Relaxed structures from a DFT study of interstitial vanadium inside the layer in free-standing monolayer 2H-MoTe2

They can include metastable forms and reference structures, such as a clean host or a free molecule. Learned potentials proposed many of the starting structures, and made any amorphous part.

A slab (Mo36Te72V, charge -2, net moment 1 μB), relaxed in r2SCAN+rVV10:
109
Lattice="21.2375 0 0 -10.6187 18.3922 0 0 0 20" pbc="T T F"
Te 1.742 5.341 8.077
Te -5.127 17.235 8.077
Te 8.697 17.284 8.078
Te 7.064 1.974 8.234
Te 10.608 2.03 8.204
Te 14.134 2.04 8.199
Te 17.668 2.032 8.207
Te 5.239 5.136 8.234
Te 8.802 5.085 8.22
Te 12.361 5.101 8.209
Te 15.914 5.107 8.219
Te -1.785 5.163 8.2
Te -3.559 8.191 8.198
Te 7.06 8.176 8.204
Te 10.595 8.158 8.209
Te 14.137 8.165 8.205
Te -0.025 8.252 8.21
Te 3.535 8.264 8.19
Te -5.307 11.218 8.198
Te -1.762 11.248 8.19
Te 8.831 11.225 8.2
Te 12.378 11.232 8.219
Te 1.769 11.273 8.194
Te 5.297 11.254 8.196
Te -3.488 14.25 8.21
Te -7.043 14.268 8.2
Te 0.026 14.292 8.194
Te 3.535 14.305 8.196
Te 7.045 14.272 8.2
Te 10.591 14.289 8.208
Te -1.698 17.327 8.19
Te 1.774 17.357 8.196
Te 5.263 17.362 8.202
Te 3.507 2.029 8.265
Te -0.037 2.117 8.253
Te -8.809 17.305 8.251
Mo 1.7 0.984 10.001
Mo 8.843 3.026 10.001
Mo 15.896 3.045 9.998
Mo 5.335 3.084 10.004
Mo 12.372 3.055 9.999
Mo 19.364 3.144 9.998
Mo 1.729 3.572 10.001
Mo 10.586 6.115 10
Mo 14.131 6.127 9.999
Mo -3.55 6.169 9.998
Mo -0.008 6.22 9.999
Mo 7.04 6.15 10.001
Mo 3.446 6.268 10
Mo -1.802 9.237 9.998
Mo 5.305 9.234 10
Mo 8.829 9.191 9.999
Mo 12.37 9.179 9.999
Mo 15.911 9.189 9.998
Mo 1.769 9.263 9.999
Mo -7.054 12.237 9.998
Mo -3.523 12.218 9.999
Mo 7.058 12.24 9.999
Mo 10.583 12.247 9.998
Mo 0.005 12.267 9.999
Mo 3.533 12.276 9.999
Mo 12.403 15.203 9.998
Mo -5.24 15.28 10
Mo -1.715 15.298 9.999
Mo 1.777 15.318 9.999
Mo 5.287 15.316 9.998
Mo 8.788 15.288 9.996
Mo -6.664 18.109 10.001
V 10.177 18.129 9.988
Mo -3.471 18.247 10
Mo 0.028 18.374 10
Mo 3.508 18.389 9.999
Mo 7.017 18.364 9.996
Te 3.505 2.029 11.74
Te -0.032 2.129 11.746
Te -8.798 17.304 11.748
Te 7.066 1.972 11.77
Te 10.61 2.03 11.796
Te 14.135 2.039 11.798
Te 17.67 2.03 11.788
Te 5.239 5.138 11.77
Te 8.803 5.085 11.781
Te 12.362 5.101 11.79
Te 15.914 5.106 11.777
Te -1.786 5.163 11.795
Te -3.56 8.191 11.799
Te 7.06 8.178 11.796
Te 10.596 8.159 11.79
Te 14.137 8.165 11.792
Te -0.025 8.252 11.788
Te 3.535 8.265 11.81
Te -5.307 11.218 11.799
Te -1.762 11.247 11.807
Te 8.831 11.226 11.798
Te 12.377 11.233 11.778
Te 1.769 11.274 11.804
Te 5.298 11.256 11.802
Te -3.488 14.249 11.788
Te -7.043 14.267 11.796
Te 0.026 14.292 11.804
Te 3.536 14.306 11.8
Te 7.047 14.274 11.795
Te 10.59 14.291 11.786
Te -1.697 17.326 11.81
Te 1.776 17.357 11.803
Te 5.266 17.362 11.793
Te 1.741 5.344 11.922
Te -5.125 17.233 11.923
Te 8.706 17.29 11.908

A slab (Mo36Te72V, charge -2, net moment 5 μB), relaxed in r2SCAN+rVV10:
109
Lattice="21.2375 0 0 -10.6187 18.3922 0 0 0 20" pbc="T T F"
Te 1.755 5.315 8.089
Te -6.951 14.231 8.129
Te -5.116 17.223 8.101
Te 8.634 17.297 8.069
Te 7.062 1.982 8.237
Te 10.6 2.038 8.208
Te 14.12 2.045 8.209
Te 17.65 2.033 8.23
Te -0.04 2.132 8.228
Te 5.256 5.12 8.233
Te 8.809 5.096 8.229
Te 12.359 5.113 8.215
Te 15.911 5.12 8.22
Te -1.784 5.162 8.199
Te -3.548 8.183 8.201
Te -0.013 8.229 8.218
Te 3.548 8.238 8.207
Te 7.072 8.18 8.211
Te 10.603 8.183 8.224
Te 14.141 8.173 8.21
Te -5.286 11.204 8.215
Te -1.746 11.23 8.195
Te 5.307 11.249 8.214
Te 1.774 11.251 8.198
Te 8.848 11.258 8.211
Te 12.398 11.256 8.222
Te -3.461 14.239 8.216
Te 0.027 14.277 8.197
Te 3.514 14.292 8.204
Te 6.999 14.269 8.164
Te -1.702 17.326 8.197
Te 5.203 17.346 8.182
Te 1.751 17.355 8.199
Te 3.508 1.971 8.292
Te 10.617 14.372 8.295
Te -8.782 17.279 8.301
V 20.545 0.04 9.977
Mo 1.659 0.967 10.027
Mo 8.838 3.034 10.008
Mo 5.327 3.077 10.011
Mo 12.358 3.065 10.004
Mo 15.879 3.069 10.001
Mo 19.387 3.159 10.002
Mo 1.739 3.538 10.011
Mo 7.043 6.15 10.01
Mo 10.591 6.13 10.008
Mo 14.132 6.138 10.005
Mo -3.546 6.166 10.004
Mo 0 6.195 10.006
Mo 3.472 6.227 10.011
Mo -1.79 9.221 10.006
Mo 1.776 9.243 10.008
Mo 5.318 9.221 10.009
Mo 8.828 9.214 10.009
Mo 12.388 9.205 10.007
Mo 15.925 9.171 10.006
Mo -3.496 12.209 10.007
Mo 10.612 12.247 10.008
Mo -7.029 12.253 10.008
Mo 0.015 12.251 10.006
Mo 3.526 12.263 10.006
Mo 7.065 12.277 10.006
Mo -8.594 15.136 10.013
Mo -5.218 15.25 10.01
Mo -1.702 15.293 10.006
Mo 1.761 15.314 10.004
Mo 5.263 15.313 10.002
Mo 8.649 15.315 9.999
Mo -6.673 18.097 10.015
Mo -3.466 18.263 10.008
Mo 6.919 18.336 9.996
Mo 0.016 18.381 10.005
Mo 3.483 18.38 10.002
Te 3.509 1.976 11.744
Te 10.61 14.377 11.718
Te -8.754 17.274 11.743
Te 7.065 1.981 11.781
Te 10.604 2.037 11.804
Te 14.123 2.044 11.796
Te 17.649 2.028 11.768
Te -0.06 2.114 11.789
Te 5.257 5.121 11.789
Te 8.811 5.095 11.789
Te 12.362 5.111 11.796
Te 15.912 5.116 11.787
Te -1.786 5.158 11.81
Te -3.548 8.181 11.81
Te -0.015 8.229 11.795
Te 3.546 8.241 11.812
Te 7.073 8.182 11.808
Te 10.604 8.183 11.792
Te 14.142 8.171 11.803
Te -5.285 11.202 11.799
Te -1.745 11.229 11.818
Te 1.774 11.253 11.815
Te 5.307 11.253 11.801
Te 8.847 11.26 11.804
Te 12.398 11.255 11.794
Te -3.457 14.238 11.799
Te 0.029 14.278 11.814
Te 3.516 14.295 11.804
Te 7.001 14.276 11.841
Te -1.698 17.326 11.816
Te 5.21 17.348 11.819
Te 1.754 17.355 11.809
Te 1.752 5.315 11.931
Te -6.948 14.227 11.892
Te -5.108 17.223 11.922
Te 8.652 17.309 11.908

A slab (Mo36Te72V, charge -2, net moment 1 μB), relaxed in r2SCAN+rVV10:
109
Lattice="21.2375 0 0 -10.6187 18.3922 0 0 0 20" pbc="T T F"
Te -1.763 5.339 8.109
Te 1.784 5.298 8.115
Te -5.212 17.291 8.113
Te 5.166 17.258 8.107
Te 7.054 2.022 8.21
Te 10.618 2.029 8.204
Te 14.178 1.983 8.216
Te 0.009 2.29 8.168
Te 5.293 5.095 8.211
Te 8.851 5.086 8.219
Te 12.42 5.077 8.217
Te 15.996 5.088 8.245
Te 10.63 8.148 8.207
Te 3.558 8.218 8.207
Te 7.087 8.153 8.205
Te 14.17 8.155 8.207
Te -3.551 8.258 8.187
Te 0.001 8.272 8.21
Te -5.306 11.243 8.193
Te 5.295 11.219 8.189
Te 8.839 11.215 8.225
Te 12.403 11.218 8.215
Te -1.769 11.273 8.192
Te 1.758 11.256 8.19
Te 7.017 14.248 8.192
Te -7.046 14.286 8.211
Te -3.518 14.276 8.195
Te -0.016 14.292 8.189
Te 3.491 14.257 8.211
Te 10.616 14.251 8.185
Te 1.723 17.333 8.198
Te -1.768 17.352 8.214
Te 3.449 1.976 8.309
Te 17.816 1.965 8.296
Te -8.855 17.312 8.25
Te 8.8 17.251 8.27
V 1.419 0.878 10
Mo 19.802 0.89 10
Mo 8.841 3.031 10
Mo 12.396 3.023 10
Mo 15.934 3.006 10
Mo 5.298 3.055 10
Mo 1.743 3.43 10
Mo -1.707 3.492 10
Mo 7.066 6.115 10
Mo 10.636 6.104 10
Mo 14.19 6.119 10
Mo 0.019 6.237 10
Mo 3.539 6.182 10
Mo -3.467 6.26 10
Mo -5.313 9.219 10
Mo 1.781 9.248 10
Mo 5.327 9.202 10
Mo 8.854 9.156 10
Mo 12.399 9.167 10
Mo -1.79 9.267 10
Mo -7.043 12.239 10
Mo 3.521 12.219 10
Mo 7.023 12.224 10
Mo 10.627 12.232 10
Mo -3.533 12.252 10
Mo -0.004 12.271 10
Mo 8.81 15.134 10
Mo 12.384 15.202 10
Mo -5.237 15.322 10
Mo -1.765 15.294 10
Mo 1.722 15.295 10
Mo 5.236 15.294 10
Mo -6.867 18.145 10
Mo 6.794 18.123 10
Mo 3.5 18.29 10
Mo -3.547 18.358 10
Mo -0.008 18.381 10
Te 3.449 1.976 11.691
Te 17.816 1.965 11.704
Te -8.855 17.312 11.75
Te 8.8 17.251 11.731
Te 7.054 2.022 11.79
Te 10.618 2.029 11.796
Te 14.178 1.983 11.784
Te 0.009 2.29 11.833
Te 5.293 5.095 11.789
Te 8.851 5.086 11.781
Te 12.42 5.077 11.783
Te 15.996 5.088 11.756
Te 10.63 8.148 11.793
Te 3.558 8.218 11.793
Te 7.087 8.153 11.796
Te 14.17 8.155 11.793
Te -3.551 8.258 11.813
Te 0.001 8.273 11.79
Te -5.305 11.243 11.807
Te 5.295 11.219 11.811
Te 8.839 11.215 11.775
Te 12.403 11.218 11.785
Te -1.769 11.273 11.808
Te 1.758 11.256 11.81
Te 7.017 14.248 11.808
Te -7.046 14.286 11.789
Te -3.518 14.276 11.805
Te -0.016 14.292 11.811
Te 3.491 14.257 11.789
Te 10.616 14.251 11.815
Te 1.723 17.333 11.802
Te -1.768 17.352 11.786
Te -1.763 5.339 11.891
Te 1.784 5.298 11.885
Te -5.212 17.291 11.887
Te 5.166 17.258 11.893

A slab (Mo36Te72V, charge -2, net moment 1 μB), relaxed in HSE06:
109
Lattice="21.0747 0 0 -10.5374 18.2512 0 0 0 20" pbc="T T F"
Te -1.744 5.323 8.117
Te 1.774 5.277 8.122
Te 5.109 17.13 8.118
Te -5.157 17.163 8.123
Te 7.007 2.015 8.215
Te 10.535 2.024 8.212
Te 14.05 1.968 8.21
Te 0 2.299 8.19
Te 12.327 5.048 8.223
Te 5.259 5.069 8.221
Te 8.787 5.058 8.224
Te 7.037 8.101 8.21
Te 10.554 8.097 8.218
Te 14.064 8.101 8.211
Te -3.519 8.213 8.186
Te 0.005 8.227 8.218
Te 3.535 8.168 8.213
Te 5.252 11.138 8.197
Te 8.77 11.141 8.231
Te 12.313 11.143 8.221
Te -5.257 11.16 8.203
Te -1.75 11.196 8.197
Te 1.746 11.179 8.194
Te 6.939 14.136 8.179
Te -6.961 14.167 8.196
Te -3.481 14.173 8.202
Te -0.015 14.189 8.195
Te 3.457 14.153 8.217
Te 10.537 14.163 8.219
Te -1.749 17.227 8.218
Te 1.701 17.205 8.202
Te 3.436 1.977 8.314
Te 17.67 1.966 8.303
Te 15.881 5.057 8.265
Te 8.706 17.124 8.281
Te -8.758 17.17 8.255
V 1.427 0.87 10
Mo 19.626 0.897 10
Mo 5.27 3.042 10
Mo 8.773 3.021 10
Mo 12.301 3.008 10
Mo 15.777 2.97 10
Mo 1.739 3.425 10
Mo -1.701 3.492 10
Mo 7.019 6.081 10
Mo 10.558 6.065 10
Mo 14.077 6.086 10
Mo -3.424 6.244 10
Mo 0.025 6.211 10
Mo 3.516 6.151 10
Mo 5.29 9.138 10
Mo 8.785 9.098 10
Mo 12.314 9.109 10
Mo -5.268 9.151 10
Mo -1.775 9.21 10
Mo 1.773 9.192 10
Mo 3.491 12.133 10
Mo 6.964 12.14 10
Mo 10.547 12.137 10
Mo -6.98 12.154 10
Mo -3.497 12.166 10
Mo 0 12.185 10
Mo 8.678 15.019 10
Mo 12.365 15.081 10
Mo -5.188 15.201 10
Mo -1.745 15.187 10
Mo 1.704 15.185 10
Mo 5.188 15.176 10
Mo -6.794 18.017 10
Mo 6.719 18 10
Mo -3.506 18.228 10
Mo -0.009 18.248 10
Mo 3.454 18.158 10
Te 3.436 1.977 11.687
Te 17.67 1.965 11.697
Te 15.881 5.057 11.735
Te 8.706 17.124 11.718
Te -8.758 17.17 11.746
Te 7.007 2.015 11.785
Te 10.535 2.024 11.788
Te 14.049 1.968 11.79
Te 0 2.299 11.81
Te 12.327 5.048 11.777
Te 5.259 5.069 11.779
Te 8.787 5.058 11.776
Te 7.037 8.101 11.79
Te 10.554 8.097 11.782
Te 14.064 8.101 11.789
Te -3.519 8.213 11.814
Te 0.005 8.227 11.782
Te 3.535 8.168 11.787
Te 5.252 11.138 11.803
Te 8.77 11.141 11.769
Te 12.313 11.143 11.779
Te -5.257 11.16 11.797
Te -1.75 11.196 11.803
Te 1.746 11.179 11.805
Te 6.939 14.136 11.821
Te -6.961 14.168 11.804
Te -3.481 14.173 11.798
Te -0.015 14.189 11.805
Te 3.457 14.153 11.783
Te 10.537 14.163 11.781
Te -1.749 17.227 11.782
Te 1.701 17.205 11.798
Te -1.744 5.323 11.883
Te 1.774 5.277 11.878
Te 5.109 17.13 11.882
Te -5.156 17.163 11.878

A slab (Mo36Te72V, charge -2, net moment 3 μB), relaxed in HSE06:
109
Lattice="21.0747 0 0 -10.5374 18.2512 0 0 0 20" pbc="T T F"
Te 1.734 5.32 8.09
Te -5.065 17.093 8.09
Te 8.616 17.142 8.081
Te 7.014 1.954 8.24
Te 10.53 2.014 8.212
Te 14.027 2.025 8.209
Te 17.536 2.015 8.22
Te 8.737 5.044 8.228
Te -1.769 5.137 8.209
Te 5.201 5.099 8.237
Te 12.269 5.062 8.217
Te 15.796 5.07 8.23
Te -3.528 8.133 8.206
Te 7.01 8.113 8.212
Te 10.518 8.094 8.216
Te 14.033 8.101 8.213
Te -0.021 8.198 8.216
Te 3.513 8.208 8.195
Te -5.258 11.129 8.206
Te 8.767 11.135 8.209
Te 12.289 11.144 8.23
Te -1.742 11.162 8.197
Te 1.761 11.189 8.201
Te 5.261 11.167 8.203
Te -3.448 14.135 8.217
Te -6.974 14.151 8.208
Te 0.033 14.181 8.201
Te 3.512 14.195 8.204
Te 6.991 14.157 8.209
Te 10.513 14.179 8.22
Te -1.673 17.189 8.194
Te 1.763 17.224 8.203
Te 5.218 17.228 8.209
Te 3.472 2.005 8.275
Te -0.021 2.14 8.263
Te -8.696 17.164 8.263
Mo 1.691 0.976 10.001
Mo 8.778 3 10.001
Mo 12.278 3.033 10
Mo 15.776 3.021 10
Mo 5.298 3.062 10.001
Mo 19.211 3.138 10.001
Mo 1.725 3.554 10.001
Mo -3.519 6.131 10.001
Mo 6.987 6.102 10
Mo 10.508 6.067 10
Mo 14.025 6.08 10
Mo -0.006 6.188 10.001
Mo 3.43 6.232 10.001
Mo 8.767 9.117 10
Mo 12.279 9.105 10
Mo 15.793 9.118 10
Mo -1.783 9.171 10
Mo 1.761 9.197 10
Mo 5.269 9.164 10
Mo -6.988 12.138 10
Mo -3.487 12.121 10
Mo 7.005 12.141 10
Mo 0.01 12.174 10
Mo 3.511 12.183 10
Mo 10.505 12.151 10
Mo 12.323 15.068 10
Mo -5.183 15.152 10
Mo -1.692 15.178 10
Mo 1.768 15.2 10
Mo 5.248 15.197 10
Mo 8.719 15.162 10
Mo -6.598 17.968 10.001
V 10.071 17.982 10
Mo -3.426 18.103 10.001
Mo 0.033 18.233 10
Mo 3.48 18.248 10
Mo 6.953 18.221 10
Te 3.473 2.004 11.727
Te -0.021 2.139 11.738
Te -8.696 17.163 11.738
Te 7.014 1.954 11.762
Te 10.531 2.014 11.789
Te 14.027 2.025 11.792
Te 17.536 2.015 11.78
Te 8.737 5.044 11.773
Te -1.769 5.136 11.792
Te 5.201 5.099 11.764
Te 12.268 5.062 11.784
Te 15.796 5.069 11.77
Te -3.528 8.134 11.795
Te 7.01 8.113 11.789
Te 10.518 8.094 11.784
Te 14.032 8.101 11.787
Te -0.02 8.198 11.785
Te 3.513 8.208 11.806
Te -5.258 11.129 11.795
Te 8.767 11.136 11.791
Te 12.288 11.144 11.77
Te -1.742 11.162 11.803
Te 1.761 11.19 11.799
Te 5.261 11.167 11.797
Te -3.448 14.135 11.784
Te -6.974 14.15 11.793
Te 0.034 14.181 11.799
Te 3.512 14.195 11.796
Te 6.991 14.157 11.79
Te 10.513 14.179 11.78
Te -1.673 17.189 11.806
Te 1.764 17.223 11.797
Te 5.218 17.227 11.79
Te 1.734 5.32 11.911
Te -5.064 17.092 11.911
Te 8.615 17.142 11.919

A slab (Mo36Te72V, net moment 1 μB), relaxed in HSE06:
109
Lattice="21.0747 0 0 -10.5374 18.2512 0 0 0 20" pbc="T T F"
Te -1.756 5.247 8.094
Te -8.631 17.154 8.093
Te 5.118 17.153 8.094
Te 3.54 2.013 8.214
Te 7.039 2.032 8.206
Te 10.524 2.032 8.206
Te 14.024 2.013 8.216
Te 1.755 5.104 8.213
Te 5.267 5.072 8.224
Te 8.782 5.077 8.211
Te 12.295 5.072 8.223
Te 15.809 5.105 8.214
Te 3.521 8.126 8.207
Te 7.029 8.113 8.21
Te 10.534 8.113 8.21
Te 14.042 8.126 8.207
Te -3.524 8.162 8.215
Te 0.013 8.161 8.217
Te 5.263 11.145 8.207
Te 12.3 11.144 8.206
Te -5.261 11.161 8.202
Te -1.756 11.172 8.204
Te 1.749 11.161 8.202
Te 8.781 11.159 8.224
Te -6.99 14.164 8.216
Te -3.499 14.191 8.203
Te -0.013 14.191 8.204
Te 3.479 14.165 8.217
Te 6.997 14.185 8.213
Te 10.567 14.185 8.214
Te -5.222 17.228 8.217
Te -1.756 17.232 8.203
Te 1.709 17.227 8.215
Te 0.036 2.052 8.275
Te 17.528 2.051 8.272
Te 8.781 17.199 8.275
Mo 7.055 0.008 10
Mo 10.509 0.006 10
V 19.318 1.018 10
Mo 5.287 3.026 10
Mo 8.781 3.05 10
Mo 12.275 3.027 10
Mo 1.831 3.087 10
Mo 15.736 3.087 10
Mo -1.758 3.433 10
Mo -3.485 6.136 10
Mo -0.026 6.134 10
Mo 3.505 6.111 10
Mo 7.03 6.09 10
Mo 10.534 6.09 10
Mo 14.057 6.111 10
Mo 5.274 9.126 10
Mo 8.781 9.123 10
Mo 12.289 9.127 10
Mo -5.286 9.153 10
Mo -1.757 9.164 10
Mo 1.775 9.154 10
Mo 3.501 12.143 10
Mo 14.062 12.142 10
Mo -3.508 12.174 10
Mo -0.003 12.173 10
Mo 6.999 12.166 10
Mo 10.564 12.165 10
Mo 8.781 15.127 10
Mo -8.725 15.212 10
Mo -5.237 15.194 10
Mo -1.757 15.207 10
Mo 1.725 15.196 10
Mo 5.216 15.212 10
Mo -10.202 18.06 10
Mo 6.688 18.061 10
Mo -6.997 18.208 10
Mo 3.483 18.204 10
Te 0.036 2.052 11.725
Te 17.528 2.051 11.728
Te 8.781 17.199 11.726
Te 3.54 2.013 11.786
Te 7.039 2.032 11.794
Te 10.524 2.032 11.793
Te 14.024 2.013 11.784
Te 1.755 5.104 11.786
Te 5.267 5.072 11.775
Te 8.781 5.077 11.789
Te 12.295 5.072 11.776
Te 15.809 5.105 11.786
Te 3.521 8.126 11.793
Te 7.029 8.113 11.79
Te 10.534 8.113 11.789
Te 14.042 8.126 11.793
Te -3.524 8.162 11.785
Te 0.013 8.161 11.783
Te 5.263 11.145 11.793
Te 12.3 11.144 11.794
Te -5.261 11.161 11.797
Te -1.756 11.172 11.795
Te 1.749 11.161 11.798
Te 8.781 11.159 11.775
Te -6.99 14.164 11.783
Te -3.499 14.191 11.796
Te -0.013 14.191 11.795
Te 3.479 14.165 11.783
Te 6.997 14.185 11.787
Te 10.567 14.184 11.786
Te -5.222 17.228 11.783
Te -1.756 17.232 11.797
Te 1.709 17.227 11.785
Te -1.756 5.247 11.906
Te -8.631 17.154 11.906
Te 5.118 17.153 11.907

A slab (Mo36Te72V, charge -1, net moment 2 μB), relaxed in HSE06:
109
Lattice="21.0747 0 0 -10.5374 18.2512 0 0 0 20" pbc="T T F"
Te 1.752 5.197 8.145
Te -1.738 5.25 8.101
Te -8.644 17.104 8.084
Te 5.116 17.157 8.096
Te 7.015 2.024 8.199
Te 10.518 2.028 8.207
Te 14.032 2.004 8.227
Te 5.239 5.069 8.232
Te 8.766 5.064 8.222
Te 12.296 5.062 8.223
Te 15.824 5.101 8.221
Te 7.022 8.108 8.207
Te 10.53 8.1 8.213
Te 14.044 8.114 8.211
Te -3.518 8.163 8.21
Te 0.009 8.187 8.222
Te 3.524 8.156 8.21
Te -5.256 11.149 8.205
Te 8.775 11.146 8.227
Te 12.297 11.131 8.207
Te -1.752 11.181 8.204
Te 1.751 11.178 8.197
Te 5.264 11.155 8.204
Te -6.977 14.142 8.223
Te -3.491 14.18 8.198
Te -0.012 14.194 8.201
Te 3.481 14.175 8.225
Te 6.998 14.181 8.208
Te 10.557 14.165 8.22
Te -5.219 17.2 8.194
Te -1.767 17.231 8.217
Te 1.701 17.225 8.207
Te 0.089 2.042 8.313
Te 3.486 1.979 8.281
Te 17.561 2.056 8.274
Te 8.756 17.191 8.266
Mo 7.026 0.004 10
Mo 10.513 0.005 10
V 19.345 0.999 10
Mo 5.292 3.024 10
Mo 8.765 3.026 10
Mo 12.271 3.023 10
Mo 15.759 3.08 10
Mo 1.819 3.299 10
Mo -1.739 3.432 10
Mo 3.478 6.146 10
Mo 7.008 6.094 10
Mo 10.534 6.077 10
Mo 14.057 6.099 10
Mo -3.466 6.151 10
Mo -0.006 6.158 10
Mo -5.278 9.14 10
Mo 5.284 9.144 10
Mo 8.773 9.109 10
Mo 12.286 9.115 10
Mo -1.766 9.18 10
Mo 1.775 9.184 10
Mo 3.501 12.148 10
Mo 10.556 12.143 10
Mo 14.066 12.119 10
Mo -3.503 12.172 10
Mo 0.002 12.182 10
Mo 6.996 12.168 10
Mo 8.765 15.125 10
Mo -8.728 15.166 10
Mo -5.211 15.184 10
Mo -1.756 15.192 10
Mo 1.716 15.205 10
Mo 5.231 15.216 10
Mo -10.225 17.953 10
Mo -6.999 18.075 10
Mo 6.682 18.08 10
Mo 3.469 18.179 10
Te 0.089 2.042 11.687
Te 3.486 1.979 11.72
Te 17.561 2.056 11.727
Te 8.756 17.191 11.734
Te 7.015 2.024 11.801
Te 10.518 2.028 11.794
Te 14.032 2.004 11.774
Te 5.239 5.069 11.768
Te 8.766 5.064 11.778
Te 12.296 5.062 11.778
Te 15.824 5.101 11.779
Te 7.022 8.108 11.794
Te 10.53 8.1 11.787
Te 14.044 8.115 11.789
Te -3.518 8.164 11.791
Te 0.009 8.187 11.778
Te 3.524 8.156 11.79
Te -5.256 11.149 11.795
Te 8.775 11.146 11.773
Te 12.297 11.131 11.794
Te -1.752 11.181 11.797
Te 1.751 11.178 11.804
Te 5.264 11.155 11.796
Te -6.977 14.142 11.777
Te -3.491 14.18 11.802
Te -0.012 14.194 11.799
Te 3.481 14.175 11.775
Te 6.998 14.181 11.792
Te 10.557 14.165 11.78
Te -5.219 17.2 11.806
Te -1.767 17.231 11.783
Te 1.701 17.225 11.794
Te 1.752 5.196 11.856
Te -1.738 5.25 11.899
Te -8.645 17.104 11.916
Te 5.117 17.157 11.904

A slab (Mo36Te72V, charge -2, net moment 3 μB), relaxed in HSE06:
109
Lattice="21.0747 0 0 -10.5374 18.2512 0 0 0 20" pbc="T T F"
Te -1.731 5.272 8.087
Te -8.596 17.163 8.087
Te 5.126 17.158 8.108
Te 3.537 1.994 8.237
Te 7.029 2.027 8.208
Te 10.505 2.024 8.21
Te 13.96 1.965 8.157
Te 0.031 2.05 8.24
Te 1.737 5.112 8.237
Te 5.264 5.07 8.223
Te 8.78 5.074 8.213
Te 12.307 5.055 8.231
Te 3.511 8.12 8.208
Te 7.026 8.113 8.213
Te 10.541 8.117 8.228
Te 14.052 8.116 8.203
Te -3.512 8.188 8.199
Te 0.008 8.202 8.206
Te 5.247 11.131 8.21
Te -5.262 11.16 8.221
Te -1.754 11.188 8.198
Te 1.745 11.167 8.204
Te 8.772 11.176 8.231
Te 12.296 11.158 8.203
Te -6.961 14.163 8.2
Te -3.484 14.185 8.197
Te -0.018 14.188 8.199
Te 3.46 14.164 8.216
Te 6.922 14.154 8.158
Te -5.189 17.204 8.205
Te -1.753 17.225 8.205
Te 1.701 17.212 8.216
Te 17.528 2.08 8.31
Te 15.854 5.072 8.278
Te 10.561 14.24 8.278
Te 8.807 17.186 8.311
V 19.353 1.037 10
Mo 5.293 3.033 10
Mo 8.767 3.046 10
Mo 12.265 2.994 10
Mo 15.586 2.971 10
Mo 1.799 3.069 10
Mo -1.654 3.476 10
Mo 3.515 6.114 10
Mo 7.028 6.088 10
Mo 10.537 6.074 10
Mo 14.049 6.117 10
Mo -3.397 6.204 10
Mo -0.041 6.208 10
Mo 5.263 9.115 10
Mo 8.769 9.133 10
Mo 12.312 9.139 10
Mo 15.796 9.137 10
Mo -1.757 9.202 10
Mo 1.77 9.164 10
Mo 3.49 12.145 10
Mo -3.491 12.183 10
Mo -0.009 12.181 10
Mo 6.967 12.171 10
Mo 10.563 12.155 10
Mo 14.052 12.157 10
Mo 8.608 15.058 10
Mo -5.204 15.175 10
Mo -1.751 15.198 10
Mo 1.708 15.184 10
Mo 5.195 15.196 10
Mo -8.623 15.256 10
Mo -10.114 18.129 10
Mo 6.704 18.069 10
Mo -6.94 18.158 10
Mo -3.475 18.249 10
Mo -0.033 18.248 10
Mo 3.462 18.199 10
Te 17.529 2.08 11.689
Te 15.854 5.072 11.722
Te 10.561 14.24 11.722
Te 8.807 17.186 11.688
Te 3.537 1.994 11.763
Te 7.029 2.027 11.793
Te 10.505 2.024 11.791
Te 13.96 1.965 11.843
Te 0.03 2.05 11.759
Te 1.737 5.112 11.763
Te 5.264 5.07 11.778
Te 8.781 5.074 11.788
Te 12.307 5.055 11.77
Te 3.511 8.12 11.793
Te 7.026 8.113 11.788
Te 10.541 8.117 11.772
Te 14.052 8.116 11.797
Te -3.512 8.188 11.801
Te 0.008 8.202 11.795
Te 5.247 11.131 11.79
Te -5.263 11.16 11.779
Te -1.754 11.188 11.803
Te 1.745 11.167 11.796
Te 8.772 11.176 11.77
Te 12.296 11.158 11.798
Te -6.961 14.163 11.801
Te -3.484 14.185 11.803
Te -0.018 14.188 11.802
Te 3.46 14.164 11.784
Te 6.923 14.154 11.843
Te -5.189 17.204 11.795
Te -1.753 17.225 11.796
Te 1.701 17.212 11.784
Te -1.731 5.272 11.913
Te -8.597 17.164 11.913
Te 5.126 17.158 11.891
